Relaxed structures: amorphous SiO2/HfO2 with an oxide layer of 50% Al and 50% Tb

Each slab has the added oxide between SiO2 below and HfO2 above. Learned potentials melted, quenched and relaxed it. DFT then relaxed only its middle, for up to 12 steps.

A slab (Al4Hf24O108Si24Tb4), relaxed in r2SCAN:
164
Lattice="10.5 0 0 0 10.5 0 0 0 29" pbc="T T F"
O 1.267 0.123 5.315
O 0.49 7.967 5.419
O 6.557 0.323 5.509
O 2.345 2.781 5.487
O 3.813 0.568 5.627
O 9.202 10.196 5.556
O 9.549 5.747 5.808
Si 2.338 1.19 5.944
O 5.148 8.707 5.916
Si 0.176 9.542 5.887
O 1.743 5.409 5.972
O 7.135 4.186 6.133
O 4.388 4.452 6.2
Si 0.481 6.482 6.205
O 7.004 6.656 6.229
Si 5.132 10.328 6.172
Si 2.765 4.144 6.342
Si 7.849 10.387 6.44
Si 8.097 5.47 6.508
Si 6.256 7.944 6.847
Si 5.749 4.013 7.023
O 7.51 8.94 7.111
O 1.971 1.234 7.528
O 0.181 9.492 7.501
O 5.652 2.505 7.577
O 7.8 0.941 7.702
O 5.297 0.058 7.798
O 0.517 6.892 7.779
O 2.685 3.723 7.912
O 8.501 5.274 8.084
O 5.387 7.601 8.178
Si 6.307 1.23 8.349
O 5.978 4.854 8.414
Si 0.326 8.301 8.569
Si 2.272 2.344 8.658
Si 7.353 5.182 9.228
O 9.479 8.171 9.502
O 0.894 2.221 9.557
O 1.592 8.38 9.566
O 3.482 2.343 9.775
Si 5.586 7.378 9.766
O 6.347 1.327 9.923
O 6.994 6.582 9.958
O 4.235 6.594 10.078
O 8.91 1.555 10.43
O 7.918 4.245 10.404
O 2.272 4.55 10.605
Si 10.405 2.048 10.836
O 5.815 8.57 10.889
Si 9.485 7.602 11.015
Si 7.444 1.405 11.108
Si 3.347 3.342 11.09
Si 3.301 5.746 11.073
O 9.658 6.025 11.143
Si 1.814 8.376 11.189
O 10.203 3.502 11.524
O 4.352 4.569 11.648
Si 9.035 4.592 11.564
O 2.589 9.692 11.569
O 2.449 6.961 11.762
O 0.235 8.341 11.763
O 7.476 10.452 11.847
O 0.451 1.017 11.961
O 8.258 8.066 11.986
Si 6.886 8.976 12.036
O 6.926 2.471 12.152
O 3.098 2.319 12.282
Hf 2.173 0.71 12.894
O 8.395 4.617 13.062
Al 7.318 3.263 13.617
O 6.55 8.858 13.624
Tb 9.648 9.194 13.87
O 1.304 9.314 13.879
O 3.868 9.681 13.909
O 6.389 4.431 14.643
O 9.887 7.176 14.569
O 1.734 1.508 14.661
O 7.852 2.05 14.718
Si 2.663 8.883 14.661
Al 5.413 9.527 14.772
O 1.807 4.522 14.867
Tb 8.222 5.824 15.141
O 2.703 7.331 15.103
O 4.194 3.193 15.512
Hf 0.983 6.082 15.629
O 5.632 0.446 15.821
Hf 2.278 2.904 15.883
O 9.71 9.951 15.937
Si 5.453 4.051 15.953
O 9.883 4.883 15.999
O 2.415 9.745 16.014
Al 6.965 1.6 16.106
O 4.943 8.527 16.13
Al 0.756 9.401 16.519
O 5.138 5.393 16.8
O 6.428 3.122 16.882
O 0.454 7.703 17.071
Hf 4.003 7.062 17.159
O 2.346 5.804 17.325
Hf 4.078 10.363 17.321
O 7.895 5.754 17.391
O 3.014 1.501 17.508
O 7.882 1.298 17.57
O 1.099 3.298 17.6
Tb 9.319 3.546 17.823
O 7.896 8.725 17.785
O 0.844 10.311 18.002
O 3.203 8.692 18.093
Hf 9.184 7.09 18.296
Hf 9.227 10.413 18.26
O 5.308 7.226 18.746
O 5.469 10.474 18.765
O 10.216 5.398 18.887
O 10.073 1.688 18.968
Hf 1.579 1.714 19.073
Hf 1.639 5.126 19.143
Tb 6.337 5.152 19.06
Hf 6.531 1.878 19.332
O 5.247 3.246 19.335
Hf 6.569 8.726 19.3
O 10.048 8.665 19.292
Hf 1.57 8.776 19.364
O 7.875 3.427 19.612
O 2.422 3.43 19.819
O 2.345 6.907 19.795
O 7.809 7.021 19.805
O 7.866 10.431 19.829
O 2.513 0.01 19.856
O 1.355 1.71 21.44
O 6.601 1.715 21.445
O 1.347 5.213 21.444
O 6.599 5.209 21.43
O 1.348 8.704 21.445
O 6.602 8.705 21.439
O 3.879 1.708 21.639
O 9.128 1.712 21.633
O 3.873 5.209 21.632
O 9.126 5.212 21.642
O 3.876 8.707 21.633
O 9.127 8.713 21.646
Hf 2.763 3.458 21.923
Hf 8.012 3.462 21.924
Hf 2.758 6.959 21.927
Hf 8.014 6.961 21.924
Hf 2.764 10.458 21.925
Hf 8.015 10.462 21.929
Hf 0.099 1.711 23.022
Hf 5.347 1.709 23.028
Hf 0.097 5.21 23.031
Hf 5.349 5.208 23.015
Hf 0.099 8.71 23.032
Hf 5.347 8.706 23.021
O 1.392 3.462 23.395
O 4.201 3.46 23.449
O 6.641 3.466 23.396
O 1.391 6.961 23.405
O 4.2 6.959 23.448
O 6.64 6.955 23.391
O 1.392 10.461 23.395
O 6.641 10.458 23.396
O 9.45 3.459 23.452
O 9.449 6.962 23.457
O 4.201 10.457 23.452
O 9.452 10.467 23.457

A slab (Al4Hf24O108Si24Tb4), relaxed in r2SCAN:
164
Lattice="10.5 0 0 0 10.5 0 0 0 29" pbc="T T F"
O 7.506 3.908 5.191
O 5.923 6.235 5.38
O 10.264 2.8 5.468
Si 8.931 3.667 5.977
O 4.933 3.802 6.024
Si 6.281 4.722 5.952
O 3.517 6.931 6.009
O 5.306 8.948 6.022
O 1.143 0.468 6.098
O 2.437 2.69 6.105
Si 5.055 7.336 6.246
O 4.754 1.205 6.316
O 9.44 5.187 6.287
Si 0.943 2.064 6.383
O 1.452 8.335 6.504
Si 3.985 2.627 6.653
O 1.377 5.684 6.829
Si 2.263 7.018 7.013
Si 4.836 10.209 6.981
Si 1.723 9.815 7.083
O 8.547 2.899 7.36
O 6.855 5.044 7.441
O 3.308 9.922 7.408
Si 10.419 5.594 7.508
O 5.298 7.05 7.833
O 0.447 2.175 7.953
O 3.798 2.827 8.257
O 10.167 6.987 8.284
O 5.816 10.239 8.287
Si 6.586 6.3 8.425
Si 9.658 3 8.538
O 7.691 7.498 8.491
O 1.031 9.946 8.505
O 2.628 7.058 8.593
O 10.247 4.505 8.69
Si 9.061 7.512 9.354
O 6.757 1.843 9.618
Si 5.832 0.505 9.694
O 9.461 9.037 9.782
Si 3.815 2.59 9.85
Si 0.536 9.419 9.948
O 9.203 2.51 9.985
O 6.214 5.865 9.954
O 4.35 1.065 10.083
Si 2.526 7.058 10.164
O 4.78 3.697 10.51
O 1.238 8.041 10.503
O 2.393 2.771 10.587
Si 7.772 2.45 10.734
O 8.946 6.607 10.683
O 2.124 5.672 10.803
O 6.492 10.023 10.805
O 3.843 7.733 10.857
Si 5.885 4.708 11.056
O 0.848 10.485 11.117
O 7.303 3.923 11.227
O 7.802 1.493 12.019
Tb 0.318 5.967 11.953
Si 1.911 3.094 12.102
Si 6.851 0.198 12.296
O 0.518 3.829 12.325
Si 3.769 8.113 12.432
Si 1.606 -0.001 12.549
O 5.406 5.362 12.472
Tb 7.708 7.659 12.458
O 2.991 9.572 12.55
O 9.832 7.795 12.834
O 5.412 0.571 12.897
O 1.864 1.599 12.855
O 3.001 3.789 13.135
O 7.67 9.627 13.133
O 2.995 6.842 13.182
O 5.172 8.323 13.186
Al 3.909 5.253 13.442
O 0.815 9.996 13.832
O 0.623 6.273 14.549
Al 10.023 7.672 14.542
Hf 4.787 10.063 14.483
O 8.282 7.061 14.66
O 3.109 0.548 15.046
Tb 1.979 2.337 15.181
O 3.696 5.435 15.245
O 5.771 1.128 15.337
O 3.026 8.639 15.32
Hf 2.319 6.829 15.394
Al 1.694 9.87 15.363
O 6.119 8.982 15.749
O 0.298 8.615 15.937
Si 5.342 2.378 16.231
Hf 7.229 7.485 16.218
O 3.805 2.979 16.26
O 6.379 3.612 16.251
O 0.942 0.645 16.46
O 1.297 3.831 16.883
O 1.957 6.312 17.418
O 5.901 6.466 17.395
O 8.44 8.591 17.357
O 8.623 5.987 17.586
Hf 10.353 9.883 17.638
O 8.768 0.648 17.735
O 5.402 1.531 17.681
O 8.725 3.438 17.671
Hf 3.155 4.467 17.706
Tb 6.718 10.183 17.741
Hf 6.955 4.578 17.915
Hf 10.29 4.588 17.946
O 4.731 9.101 18.056
O 1.99 9.228 18.141
O 4.995 4.148 18.437
Si 3.412 9.578 18.848
O 2.856 2.931 19.037
O 10.348 8.379 19.137
Hf 8.682 1.996 19.192
Hf 1.688 7.318 19.21
Hf 5.263 7.299 19.215
Hf 8.599 7.333 19.176
Hf 5.094 2.369 19.392
O 0.026 3.194 19.387
O 6.905 8.441 19.371
O 0.183 0.685 19.533
O 7.001 3.203 19.451
O 3.35 5.835 19.501
O 3.524 0.501 19.625
Al 1.388 2.069 19.577
O 0.026 5.882 19.552
O 6.918 0.741 19.722
O 6.941 5.906 19.687
O 3.422 8.323 19.912
O 1.701 1.753 21.322
O 5.202 1.757 21.322
O 8.702 1.752 21.323
O 1.7 7.001 21.306
O 5.197 7.005 21.305
O 8.703 7.001 21.309
O 1.701 4.471 21.507
O 5.202 4.476 21.509
O 8.705 4.471 21.505
O 1.7 9.726 21.514
O 5.202 9.729 21.517
O 8.7 9.726 21.513
Hf 3.451 0.34 21.804
Hf 6.952 0.341 21.807
Hf 10.451 0.34 21.805
Hf 3.451 5.587 21.788
Hf 6.954 5.587 21.786
Hf 10.453 5.588 21.788
Hf 1.701 3.003 22.904
Hf 5.203 3.005 22.904
Hf 8.703 3.005 22.904
Hf 1.7 8.247 22.895
Hf 5.2 8.247 22.895
Hf 8.7 8.249 22.897
O 3.452 1.706 23.28
O 6.952 1.708 23.281
O 10.454 1.706 23.281
O 3.45 4.148 23.32
O 10.451 4.15 23.323
O 6.955 4.15 23.319
O 3.449 6.95 23.263
O 6.949 6.953 23.259
O 10.454 6.951 23.265
O 3.449 9.392 23.325
O 6.951 9.393 23.328
O 10.449 9.393 23.326

A slab (Al4Hf24O108Si24Tb4), relaxed in r2SCAN:
164
Lattice="10.5 0 0 0 10.5 0 0 0 29" pbc="T T F"
O 0.204 5.249 5.284
O 2.096 7.242 5.417
O 9.776 2.42 5.538
O 10 7.893 5.639
O 7.37 8.236 5.622
O 7.091 1.838 5.684
O 8.949 10.359 5.748
O 4.869 7.239 5.753
Si 0.604 6.722 5.904
Si 10.411 3.842 6.121
Si 8.625 1.405 6.17
Si 8.78 8.806 6.221
O 4.255 3.054 6.289
Si 3.409 7.758 6.262
O 3.461 9.398 6.286
Si 6.324 7.329 6.475
Si 5.748 2.313 6.572
O 1.421 3.504 6.704
O 7.015 5.874 6.664
O 9.135 4.276 7.033
O 5.224 0.851 7.093
Si 2.862 2.906 7.21
Si 3.783 0.12 7.317
O 2.651 1.291 7.28
O 6.499 3.457 7.444
Si 7.624 4.631 7.488
O 0.657 6.54 7.522
O 3.221 7.095 7.74
O 8.755 1.414 7.814
O 6.136 8.044 7.938
O 8.639 8.682 7.869
Si 1.826 6.92 8.563
O 3.176 3.6 8.669
Si 7.291 8.768 8.828
O 3.758 9.966 8.778
O 7.843 4.937 9.051
O 7.026 10.352 9.076
Si 8.001 1.138 9.265
O 1.661 8.301 9.403
O 1.953 5.714 9.616
O 7.098 2.433 9.675
Si 3.079 4.608 9.907
Si 2.616 9.564 9.866
Si 7.665 3.851 10.246
O 7.527 7.893 10.153
O 1.709 0.274 10.291
O 4.488 5.326 10.289
O 8.949 0.944 10.582
O 9.057 3.519 10.973
O 3.462 8.945 11.209
O 2.669 3.787 11.253
O 6.675 4.374 11.42
Si 5.389 5.307 11.642
Si 6.929 8.003 11.645
O 4.308 0.903 11.654
O 6.111 9.382 11.69
Si 9.138 2.069 11.793
Tb 2.213 1.533 11.948
O 5.907 6.79 12.011
Si 4.62 9.913 12.005
O 0.126 2.078 12.388
O 8.203 7.995 12.636
O 2.365 5.992 12.722
Si 2.879 4.5 12.795
O 4.571 4.574 12.875
Tb 2.001 8.08 12.928
O 8.167 2.102 13.075
O 1.805 10.354 13.325
O 4.378 9.473 13.584
O 2.163 3.398 13.692
O 10.401 8.635 14.02
Si 8.825 8.392 14.067
O 5.199 1.385 14.375
Tb 6.516 3.075 14.377
Tb 10.457 3.137 14.366
O 8.412 4.396 14.588
Si 4.554 0.032 14.841
O 7.953 9.545 14.802
O 0.122 5.58 15.036
O 2.35 8.238 15
O 8.354 7.123 15.093
Hf 1.234 10.061 15.145
O 10.274 0.947 15.207
Si 9.027 5.63 15.386
O 3.124 0.294 15.656
O 5.471 6.711 15.89
O 5.349 9.805 16.083
Hf 6.617 8.26 16.184
Hf 8.653 0.457 16.287
O 7.433 1.939 16.349
O 5.856 3.938 16.295
O 0.72 3.415 16.462
Al 2.291 7.794 16.654
Al 0.621 5.187 16.765
O 9.165 5.432 17
O 2.048 6.168 17.127
O 0.882 8.894 17.077
O 8.066 9.37 17.389
Hf 5.455 5.551 17.547
Al 6.46 2.841 17.61
Hf 3.636 0.259 17.722
O 3.404 8.62 17.753
O 2.002 1.194 17.908
O 9.71 1.198 17.869
O 3.887 4.346 17.914
O 6.506 7.538 18.019
O 5.114 1.62 18.059
Hf 0.728 2.661 18.322
O 7.075 4.456 18.386
O 0.557 4.813 18.541
O 9.632 7.16 18.922
Hf 2.619 5.093 19.125
Hf 8.875 5.12 19.094
Hf 0.604 8.559 19.115
Hf 7.973 8.317 19.232
O 4.364 6.41 19.271
O 7.082 2.125 19.378
O 4.598 10.096 19.48
Al 5.768 0.91 19.622
O 9.497 3.102 19.567
Hf 8.863 1.166 19.683
Hf 3.79 8.25 19.732
O 9.592 9.728 19.66
O 2.022 3.222 19.837
O 1.925 6.985 19.835
O 2.057 9.685 19.887
O 7.139 10.189 19.914
O 7.557 6.466 19.999
O 0.369 1.291 21.501
O 5.617 1.29 21.502
O 0.368 4.789 21.499
O 5.617 4.79 21.504
O 0.367 8.295 21.5
O 5.618 8.289 21.5
O 2.896 1.294 21.696
O 8.146 1.287 21.701
O 2.896 4.793 21.698
O 8.144 4.786 21.698
O 2.895 8.295 21.693
O 8.145 8.291 21.699
Hf 1.782 3.043 21.984
Hf 7.03 3.037 21.987
Hf 1.782 6.544 21.981
Hf 7.031 6.538 21.986
Hf 1.779 10.044 21.982
Hf 7.031 10.039 21.987
Hf 4.365 1.291 23.087
Hf 9.619 1.289 23.089
Hf 4.367 4.792 23.089
Hf 9.618 4.788 23.084
Hf 4.365 8.292 23.084
Hf 9.618 8.291 23.087
O 0.413 3.042 23.457
O 3.22 3.043 23.513
O 5.662 3.039 23.461
O 8.471 3.04 23.514
O 0.414 6.543 23.454
O 3.221 6.544 23.508
O 5.664 6.543 23.46
O 8.473 6.538 23.509
O 0.409 10.044 23.456
O 3.215 10.043 23.512
O 5.656 10.039 23.455
O 8.467 10.04 23.52

A slab (Al4Hf24O108Si24Tb4), relaxed in r2SCAN:
164
Lattice="10.5 0 0 0 10.5 0 0 0 29" pbc="T T F"
O 7.592 0.254 5.324
O 5.003 0.852 5.314
O 8.409 8.034 5.329
O 2.281 0.068 5.601
O 10.147 10.115 5.55
O 7.334 5.437 5.701
O 4.732 4.597 5.764
O 6.743 2.852 5.87
Si 8.635 9.6 5.852
Si 6.46 1.243 5.984
O 2.041 4.934 6.038
Si 3.574 0.929 6.113
O 3.147 2.494 6.067
O 9.927 5.965 6.134
Si 8.407 6.592 6.16
Si 6.264 4.363 6.319
Si 3.355 4.049 6.452
Si 0.918 10.482 6.499
Si 0.693 5.272 6.905
O 0.814 1.424 7.221
O 8.428 9.501 7.461
O 3.861 0.274 7.588
O 6.341 0.931 7.577
O 0.218 3.897 7.57
O 7.872 6.981 7.652
O 0.94 9.397 7.703
O 5.873 8.886 7.768
O 6.105 4.55 7.951
O 3.555 4.084 8.078
O 1.153 6.205 8.133
Si 7.405 8.448 8.156
Si 5.293 10.36 8.229
Si 0.314 2.493 8.311
O 9.287 2.164 8.704
Si 4.897 4.13 8.992
O 3.118 7.702 8.995
Si 1.803 8.755 9.002
O 1.38 2.681 9.491
Si 0.534 6.36 9.64
O 5.484 2.919 9.839
O 9.534 5.756 9.763
O 5.676 7.365 9.814
O 0.608 7.987 9.819
O 7.702 8.747 9.784
O 2.356 9.992 9.849
O 4.958 10.488 9.811
Tb 9.021 0.5 9.974
O 4.346 5.307 9.991
Si 4.124 6.898 10.037
Si 3.569 0.16 10.696
O 7.697 4.087 10.838
O 1.392 5.673 10.837
O 7.429 1.418 10.878
Si 6.805 7.816 10.87
Si 1.413 2.076 10.999
Si 6.654 2.803 11.005
O 0.253 0.986 11.14
O 2.98 1.589 11.141
Si 8.642 5.344 11.07
O 7.755 6.657 11.436
O 3.766 7.346 11.556
O 1.231 3.318 12.031
O 6.082 8.514 12.131
O 3.878 9.923 12.091
Si 0.914 4.881 12.197
O 9.744 5.165 12.296
O 5.899 2.897 12.399
Si 4.462 8.48 12.498
O 1.423 5.439 13.608
O 4.112 8.19 14.026
Tb 5.506 2.584 14.375
O 9.817 3.194 14.615
O 4.945 4.755 14.817
O 2.095 2.159 14.931
Tb 10.022 5.71 14.879
O 7.077 6.548 14.886
O 7.306 3.924 15.006
O 4.342 0.345 15.266
Si 0.627 2.627 15.444
Si 6.391 5.217 15.438
Tb 3.073 5.941 15.469
O 9.325 7.793 15.511
Al 4.532 9.008 15.541
O 7.143 1.441 15.601
Al 8.432 2.682 15.691
Al 7.622 7.935 15.828
O 1.12 6.842 15.887
O 6.317 9.183 15.901
Al 3.151 1.404 16.102
O 10.38 1.358 16.174
O 0.936 4.026 16.298
O 4.377 7.428 16.436
O 4.575 2.364 16.688
Hf 5.888 0.605 16.965
O 6.303 5.228 17.076
O 8.764 3.211 17.338
Hf 10.475 7.672 17.308
O 9.348 5.843 17.42
O 3.631 5.045 17.483
O 4.207 9.688 17.451
O 2.275 1.155 17.586
O 7.457 7.579 17.566
O 9.302 9.461 17.625
O 1.333 9.152 17.87
Hf 0.152 0.444 17.984
Hf 5.299 3.8 18.106
Hf 5.481 8.063 18.063
Hf 0.144 4.407 18.154
O 6.472 2.016 18.323
O 1.149 6.325 18.462
O 6.408 9.874 18.522
O 0.219 2.384 18.692
Hf 7.912 6.023 19.094
Hf 2.87 9.678 19.117
Hf 8.2 2.628 19.177
Hf 2.866 5.737 19.199
Hf 8.111 9.181 19.249
O 6.854 4.271 19.375
O 3.828 7.721 19.426
O 8.973 0.628 19.529
Hf 2.192 2.169 19.452
O 1.663 4.142 19.517
O 9.335 7.562 19.622
O 3.903 0.801 19.701
O 4.169 4.062 19.724
O 9.308 4.365 19.724
O 6.575 7.468 19.727
O 1.295 0.393 19.786
O 2.918 2.403 21.342
O 2.916 5.907 21.346
O 2.914 9.399 21.342
O 8.167 2.407 21.353
O 8.163 5.909 21.359
O 8.161 9.402 21.355
O 0.194 2.405 21.547
O 5.447 2.403 21.543
O 0.192 5.904 21.547
O 5.446 5.903 21.54
O 5.443 9.4 21.548
O 0.19 9.4 21.551
Hf 4.333 0.651 21.825
Hf 9.582 0.652 21.837
Hf 4.332 4.152 21.825
Hf 9.579 4.153 21.84
Hf 4.329 7.651 21.828
Hf 9.576 7.652 21.841
Hf 1.672 2.401 22.93
Hf 6.917 2.401 22.937
Hf 1.666 5.901 22.933
Hf 6.911 5.902 22.94
Hf 1.67 9.399 22.932
Hf 6.915 9.4 22.94
O 2.965 0.649 23.296
O 8.212 0.654 23.308
O 2.965 4.148 23.299
O 8.211 4.149 23.314
O 2.965 7.654 23.306
O 8.211 7.656 23.32
O 0.525 0.652 23.36
O 5.77 0.653 23.359
O 0.524 4.155 23.361
O 5.768 4.154 23.357
O 0.523 7.649 23.364
O 5.768 7.649 23.359

A slab (Al4Hf24O108Si24Tb4), relaxed in r2SCAN:
164
Lattice="10.5 0 0 0 10.5 0 0 0 29" pbc="T T F"
O 1.678 7.81 5.155
O 2.26 10.498 5.388
O 1.025 2.388 5.598
O 9.948 6.637 5.62
O 1.518 5.007 5.653
O 4.038 8.484 5.807
O 7.526 5.428 5.926
Si 1.042 6.544 5.937
Si 2.509 8.99 5.913
Si 2.102 1.363 6.263
O 3.497 2.172 6.253
O 5.747 3.474 6.328
O 9.637 4.157 6.346
O 5.216 6.1 6.288
O 5.687 0.768 6.413
Si 0.705 3.779 6.373
Si 9.001 5.64 6.475
Si 6.244 4.941 6.774
Si 4.938 7.596 6.816
Si 4.978 2.168 6.868
O 6.199 8.6 7.088
O 1.365 6.654 7.536
O 2.074 9.091 7.466
Si 6.011 10.142 7.554
O 1.629 1.094 7.812
O 0.963 3.523 7.975
O 8.922 6.267 7.967
O 7.383 0.137 8.222
O 4.189 7.248 8.184
O 9.574 1.588 8.271
O 6.573 4.87 8.381
O 4.911 2.234 8.511
Si 1.471 7.997 8.461
Si 0.591 2.062 8.615
O 4.709 10.22 8.58
O 10.448 8.305 8.888
Si 8.236 1.189 9.09
Si 9.213 7.291 9.168
O 7.328 2.486 9.276
O 7.769 8.031 9.368
Si 4.583 1.01 9.591
Si 6.793 3.932 9.7
Si 3.955 7.345 9.766
O 2.424 7.931 9.796
O 0.849 2.196 10.196
O 3.165 1.159 10.332
O 5.249 8.155 10.402
O 8.721 0.543 10.463
O 8.057 4.495 10.512
O 3.915 5.955 10.535
O 9.537 6.582 10.601
O 5.527 3.93 10.707
Si 6.832 8.009 10.667
O 5.625 0.799 10.819
Si 2.204 2.23 11.09
O 2.934 3.663 11.137
Si 4.219 4.621 11.406
Si 8.455 5.708 11.463
O 7.091 6.68 11.598
O 7.461 9.099 11.704
Si 8.35 10.477 11.896
Si 5.639 0.677 12.473
O 1.733 1.851 12.578
O 7.303 0.944 12.763
O 9.569 10.245 12.848
O 8.975 5.213 12.866
O 4.363 5.012 12.951
O 4.774 1.85 13.13
O 5.324 9.733 13.077
Tb 6.649 8.18 13.823
Si 1.8 1.751 14.18
O 6.596 6.032 14.378
O 9.313 7.419 14.431
Al 5.02 5.255 14.564
O 2.446 0.368 14.654
Tb 9.065 0.84 14.655
Tb 0.952 6.91 14.651
Al 4.421 2.218 14.782
Hf 8.555 5.413 14.824
O 0.362 2.038 14.884
O 2.75 2.849 14.96
O 0.134 5.043 15.222
O 5.27 3.674 15.322
O 7.587 9.513 15.356
O 8.102 3.592 15.458
O 2.499 8.319 15.508
O 10.496 9.73 15.498
O 3.989 6.279 15.574
O 5.157 8.616 15.667
O 5.455 1.182 15.84
Al 1.724 9.881 15.894
Si 3.875 7.758 16.246
Al 6.041 10.042 16.2
Hf 9.169 8.38 16.278
O 8.104 1.303 16.612
Hf 6.669 2.842 16.593
Tb 0.894 3.481 16.577
O 8.123 6.598 16.596
O 0.347 7.275 16.737
O 2.094 10.3 17.53
O 2.154 4.924 17.843
O 6.368 4.446 17.867
O 3.73 8.042 17.852
O 6.37 9.822 17.909
O 9.711 4.605 17.982
O 9.287 9.52 17.984
Hf 7.779 5.843 18.436
Hf 0.663 6.178 18.402
Hf 7.997 0.619 18.468
O 6.579 2.034 18.564
O 1.04 2.732 18.795
Hf 2.569 9.341 19.128
O 4.102 2.552 19.221
O 9.344 6.955 19.198
O 6.456 7.059 19.171
O 1.245 7.803 19.366
O 9.138 1.702 19.557
Hf 2.64 3.788 19.55
Hf 6.009 8.858 19.637
Hf 5.781 3.55 19.667
Hf 9.831 3.473 19.706
Hf 9.907 8.814 19.761
O 7.88 4.518 20.084
O 4.312 9.832 20.087
O 7.83 9.758 20.14
O 0.843 4.935 20.198
O 4.337 4.897 20.18
O 0.881 10.124 20.157
O 2.608 3.566 21.814
O 6.11 3.567 21.815
O 9.61 3.568 21.817
O 2.61 8.817 21.802
O 6.107 8.819 21.803
O 9.61 8.822 21.801
O 2.609 0.843 21.997
O 6.109 0.843 22.001
O 9.609 0.847 21.999
O 2.61 6.09 22.008
O 6.11 6.091 22.007
O 9.61 6.093 21.997
Hf 0.859 4.976 22.298
Hf 4.359 4.977 22.299
Hf 7.86 4.976 22.299
Hf 0.858 10.228 22.285
Hf 4.358 10.227 22.283
Hf 7.859 10.23 22.284
Hf 2.609 2.309 23.393
Hf 6.109 2.309 23.395
Hf 9.61 2.309 23.397
Hf 2.61 7.565 23.39
Hf 6.11 7.565 23.389
Hf 9.61 7.564 23.384
O 0.859 1.159 23.816
O 4.358 1.16 23.813
O 7.859 1.16 23.817
O 0.86 3.602 23.77
O 4.358 3.602 23.768
O 7.858 3.602 23.771
O 0.855 6.415 23.819
O 4.36 6.415 23.822
O 7.863 6.416 23.819
O 0.858 8.855 23.755
O 4.357 8.856 23.756
O 7.856 8.855 23.753

A slab (Al4Hf24O108Si24Tb4), relaxed in r2SCAN:
164
Lattice="10.5 0 0 0 10.5 0 0 0 29" pbc="T T F"
O 0.426 2.668 5.287
O 3.056 2.138 5.409
O 5.72 2.302 5.352
O 8.345 2.953 5.44
O 6.562 4.777 5.918
Si 6.883 3.196 6.047
Si 9.728 3.36 6.148
Si 4.426 1.811 6.2
Si 1.737 2.535 6.243
O 4.343 6.039 6.242
O 10.031 4.957 6.273
O 3.531 8.483 6.32
O 1.696 6.511 6.421
O 4.562 0.267 6.577
Si 3.181 6.99 6.822
O 1.871 3.975 7.011
Si 5.746 5.693 6.967
Si 0.891 5.282 7.113
O 1.403 1.349 7.319
Si 4.098 9.515 7.443
O 6.633 6.939 7.455
O 4.299 2.592 7.623
O 6.863 2.815 7.642
O 9.836 2.84 7.702
O 9.449 0.381 8.177
Si 0.095 1.511 8.275
O 5.412 4.876 8.328
O 5.341 8.984 8.332
Si 5.512 3.273 8.442
O 3.284 7.019 8.457
O 7.892 8.933 8.504
O 2.936 9.624 8.595
O 0.522 5.616 8.651
Si 6.588 8.017 8.659
Si 2.712 8.216 9.418
Si 8.677 10.045 9.354
O 1.145 7.921 9.655
O 0.487 1.829 9.788
O 5.581 2.765 9.929
Si 0.215 6.609 9.867
O 9.14 6.858 9.982
O 6.604 7.297 10.117
O 3.094 2.034 10.283
O 7.67 0.306 10.418
O 9.799 9.47 10.386
Si 1.671 1.642 10.86
O 7.665 4.903 10.914
Si 7.825 6.536 10.901
O 3.465 8.151 10.859
Si 4.457 2.537 11.063
O 0.663 5.979 11.301
O 1.516 0.096 11.366
Si 0.022 10.057 11.698
O 4.198 3.927 11.82
Si 7.918 0.871 11.936
O 7.594 2.439 11.933
O 4.947 1.336 11.978
O 1.328 2.543 12.133
Si 8.011 3.956 12.18
O 9.524 0.707 12.264
O 7.998 6.996 12.431
Si 3.659 7.823 12.41
O 9.623 4.026 12.508
Si 1.006 6.109 12.843
O 4.889 6.885 12.929
O 0.249 8.976 12.864
O 2.383 6.943 13.017
O 7.194 0.177 13.234
Si 0.436 3.326 13.188
O 3.954 9.086 13.396
O 7.298 4.504 13.528
O 1.425 4.662 13.46
Tb 3.811 4.7 13.672
Tb 4.713 0.65 13.897
O 10.362 6.701 13.877
Hf 8.106 6.153 14.318
Si 10.409 8.332 14.298
O 3.52 2.599 14.381
Al 5.247 7.966 14.393
O 0.086 2.586 14.529
O 8.864 8.584 14.746
Al 7.631 9.915 14.809
O 6.465 6.825 15.149
O 5.926 9.462 15.131
O 1.118 8.569 15.33
O 4.087 7.32 15.548
O 4.85 4.317 15.818
O 8.706 5.089 15.883
O 8.123 0.558 16.03
Tb 9.104 2.665 16.049
Al 3.943 2.798 16.064
Al 2.422 7.617 16.056
O 4.766 1.216 16.178
O 2.056 5.927 16.235
Hf 5.187 5.998 16.706
O 2.87 3.229 17.429
O 2.965 8.72 17.404
O 10.153 1.264 17.536
O 7.501 3.41 17.544
Hf 5.19 10.264 17.487
O 6.933 8.996 17.637
O 10.336 3.82 17.702
O 10.306 6.326 17.746
Hf 1.487 5.098 17.912
O 10.122 9.14 17.852
Tb 1.473 10.399 17.908
Hf 8.606 5.195 17.984
O 6.742 6.192 17.957
Hf 8.529 10.438 18.03
O 3.977 6.234 18.269
O 6.474 0.872 18.411
O 3.7 0.639 18.526
Hf 3.204 2.446 19.298
Hf 10.317 2.484 19.283
Hf 6.949 2.615 19.271
Hf 10.326 7.707 19.255
Hf 3.213 7.795 19.273
Hf 6.962 7.814 19.264
O 1.604 6.552 19.366
O 1.444 1.349 19.513
O 8.634 1.343 19.532
O 8.605 6.618 19.534
O 5.064 8.757 19.576
O 5.06 3.361 19.659
O 1.618 3.859 19.717
O 1.566 9.06 19.73
O 8.602 3.925 19.768
O 8.476 9.128 19.761
O 3.315 2.643 21.409
O 6.823 2.641 21.413
O 10.313 2.643 21.412
O 3.314 7.895 21.402
O 6.818 7.89 21.404
O 10.313 7.894 21.401
O 3.313 5.167 21.605
O 6.815 5.167 21.605
O 10.311 5.168 21.604
O 3.317 10.421 21.598
O 6.816 10.418 21.593
O 10.313 10.421 21.596
Hf 1.561 4.054 21.895
Hf 5.064 4.055 21.896
Hf 8.563 4.05 21.899
Hf 1.563 9.307 21.882
Hf 5.065 9.304 21.886
Hf 8.564 9.301 21.882
Hf 3.316 1.39 22.991
Hf 6.817 1.383 22.991
Hf 10.313 1.386 22.992
Hf 3.311 6.643 22.988
Hf 6.814 6.64 22.991
Hf 10.312 6.642 22.988
O 1.564 0.239 23.411
O 5.068 0.239 23.414
O 8.562 0.234 23.412
O 1.565 2.681 23.366
O 5.063 2.681 23.366
O 8.565 2.678 23.374
O 1.561 5.493 23.419
O 5.063 5.495 23.418
O 8.561 5.491 23.421
O 1.56 7.934 23.354
O 5.06 7.936 23.36
O 8.564 7.933 23.36
